Relaxed point defects in Ba3Sc4O9 (R-3m)

Each is one defect in a periodic cell, named by the atoms that it adds and removes. Nearby atoms may have rearranged, and its site needn't be the most stable one. Unless it was free, the lattice is the bulk crystal's, which may come from another functional.

One interstitial Mg atom (Ba12MgO36Sc16, charge +2), loosely relaxed in r2SCAN:
65
Lattice="-5.789 -3.3423 7.9385 0 6.6846 7.9385 -5.789 3.3423 -7.9385" pbc="T T T"
Sc -5.786 3.355 -4.135
O -5.796 1.704 -2.615
O -7.208 4.109 -2.534
O -4.368 4.104 -2.542
Ba -8.688 1.666 -2.101
Ba -2.887 1.668 -2.102
Ba -5.786 6.641 -2.145
Sc -5.787 3.326 -1.153
O -10.1 2.52 0.02
O -1.472 2.52 0.022
O -5.785 5.023 0.041
O -7.087 2.357 0.18
O -4.48 2.353 0.172
Sc -8.714 1.668 1.242
Sc -2.854 1.667 1.243
Sc -5.787 6.823 1.151
Mg -5.783 1.397 1.389
Ba -5.787 3.862 2.305
O -7.201 0.874 2.616
O -4.372 0.878 2.62
O -8.604 3.313 2.623
O -2.962 3.314 2.622
O -7.219 6.001 2.585
O -4.359 5.997 2.58
O -5.782 8.373 2.604
O -10.056 0.897 2.7
O -1.516 0.896 2.7
Sc -8.707 5.036 3.742
Sc -2.866 5.037 3.745
Sc -5.787 -0.072 3.874
Sc -5.787 6.761 4.067
Sc -8.687 1.667 4.211
Sc -2.889 1.668 4.21
O -7.252 5.771 5.228
O -4.319 5.779 5.231
O -7.191 0.76 5.316
O -4.382 0.756 5.314
O -8.727 3.375 5.309
O -2.86 3.376 5.311
O -10.069 5.833 5.277
O -1.505 5.827 5.273
O -5.792 -1.653 5.362
Ba -5.788 3.19 5.795
Sc -8.721 4.99 6.684
Sc -2.857 4.993 6.687
Sc -5.788 -0.026 6.772
Ba -5.792 6.352 7.303
O -5.787 1.654 7.934
O -7.238 4.146 7.88
O -10.141 4.21 7.891
O -4.339 4.151 7.886
O -1.433 4.207 7.888
O -8.666 6.681 7.911
O -2.901 6.682 7.912
Ba -8.673 1.692 7.972
Ba -2.901 1.693 7.954
Sc -5.786 3.34 9.133
Ba -8.637 5.038 10.021
Ba -2.94 5.037 10.016
Ba -5.784 0.031 10.08
O -7.186 2.523 10.521
O -4.394 2.519 10.523
O -5.784 4.94 10.596
Sc -5.788 3.33 12.085
Ba -5.786 3.352 15.808

One interstitial Mg atom (Ba12MgO36Sc16), loosely relaxed in r2SCAN:
65
Lattice="-5.789 -3.3423 7.9385 0 6.6846 7.9385 -5.789 3.3423 -7.9385" pbc="T T T"
Sc -5.882 3.287 -4.143
O -4.492 4.087 -2.64
O -5.877 1.67 -2.518
O -7.277 4.098 -2.52
Ba -8.7 1.659 -2.176
Ba -5.82 6.669 -2.15
Ba -2.92 1.648 -2.149
Sc -5.832 3.315 -1.135
O -4.234 2.527 -0.093
O -5.72 5.093 -0.092
Ba -5.796 0.02 0.049
Ba -8.666 4.994 0.054
O -7.158 2.546 0.408
Sc -8.974 1.501 1.133
Sc -2.826 1.607 1.194
Sc -5.807 6.774 1.194
Ba -4.922 3.843 1.996
Mg -7.123 2.563 2.429
O -4.373 0.985 2.519
O -7.121 5.751 2.522
O -7.541 0.669 2.591
O -10.256 0.766 2.567
O -8.971 3.159 2.587
O -1.621 0.756 2.714
O -2.591 3.309 2.729
O -4.216 6.127 2.731
O -5.939 8.244 2.714
Sc -5.832 0.11 3.721
Sc -8.605 4.916 3.721
Sc -2.747 5.095 3.864
Sc -8.805 1.599 4.211
Sc -2.908 1.672 4.202
Sc -5.791 6.668 4.202
O -4.44 0.8 5.245
O -7.31 5.774 5.247
O -5.781 -1.612 5.259
O -10.069 5.827 5.259
O -1.452 5.841 5.334
O -7.331 0.704 5.367
O -8.845 3.323 5.365
O -2.902 3.402 5.352
O -4.29 5.808 5.354
Ba -5.786 3.341 5.743
Sc -5.811 -0.01 6.666
Sc -8.7 4.996 6.666
Sc -2.935 4.986 6.755
Ba -8.589 1.722 7.662
O -4.328 -0.843 7.804
O -8.681 6.695 7.806
O -7.175 -0.91 7.935
O -5.794 1.659 7.909
O -7.247 4.175 7.909
O -1.444 4.196 7.94
O -10.161 4.262 7.934
O -2.878 6.674 7.939
O -4.315 4.188 7.972
Sc -5.766 3.352 9.11
Ba -5.814 0.045 10.012
Ba -8.654 4.963 10.011
Ba -2.921 4.995 10.065
O -4.309 2.544 10.509
O -5.733 5.019 10.509
O -7.102 2.584 10.599
Sc -5.728 3.374 12.047
Ba -5.846 3.307 15.665

One interstitial Mg atom (Ba12MgO36Sc16, charge +1, atomic moments summing to 0.6 μB), loosely relaxed in r2SCAN:
65
Lattice="-5.789 -3.3423 7.9385 0 6.6846 7.9385 -5.789 3.3423 -7.9385" pbc="T T T"
Ba -5.786 3.345 -7.927
Sc -5.792 3.34 -4.216
O -4.418 4.125 -2.792
O -5.807 1.721 -2.636
O -7.195 4.147 -2.637
Ba -2.898 1.607 -2.096
Ba -8.684 1.671 -2.139
Ba -5.846 6.713 -2.092
Sc -5.809 3.331 -1.248
O -7.236 2.508 -0.058
Ba -5.793 0.001 0.034
O -4.334 2.523 -0.036
Ba -8.685 5.01 0.035
O -5.774 5.013 -0.036
O -2.897 0.022 0.127
O -7.219 7.511 0.128
Sc -8.685 1.671 1.1
Sc -2.895 1.741 1.229
Sc -5.73 6.649 1.228
Mg -2.891 5.014 1.847
Ba -5.845 3.311 2.083
O -10.095 0.861 2.508
O -7.278 0.857 2.508
O -8.681 3.297 2.507
O -4.303 0.92 2.631
O -1.497 0.909 2.629
O -7.151 5.85 2.63
O -5.739 8.275 2.63
O -2.889 3.349 2.83
O -4.34 5.839 2.828
Sc -5.79 0 3.727
Sc -8.686 5.014 3.726
Sc -8.687 1.669 3.948
Sc -2.898 1.667 4.213
Sc -5.794 6.683 4.213
Sc -2.896 5.013 4.27
O -7.164 0.791 5.153
O -8.698 3.428 5.152
O -5.792 -1.621 5.309
O -4.386 0.797 5.298
O -10.085 5.831 5.308
O -7.288 5.82 5.298
O -2.899 3.374 5.524
O -4.314 5.834 5.523
O -1.477 5.829 5.523
Ba -5.731 3.376 5.838
Sc -5.774 -0.008 6.693
Sc -8.684 5.031 6.692
Ba -8.688 1.67 7.025
Sc -2.897 5.013 6.995
O -7.249 -0.813 7.913
O -4.345 -0.833 7.88
O -5.803 1.676 7.9
O -10.117 4.157 7.913
O -7.24 4.165 7.9
O -8.684 6.681 7.88
O -4.36 4.168 8.069
Sc -5.848 3.308 9.166
Ba -5.742 -0.032 10.017
Ba -8.688 5.071 10.02
Ba -2.894 5.015 10.146
O -4.436 2.504 10.57
O -5.831 4.936 10.57
O -7.246 2.507 10.778
Sc -5.789 3.344 12.153
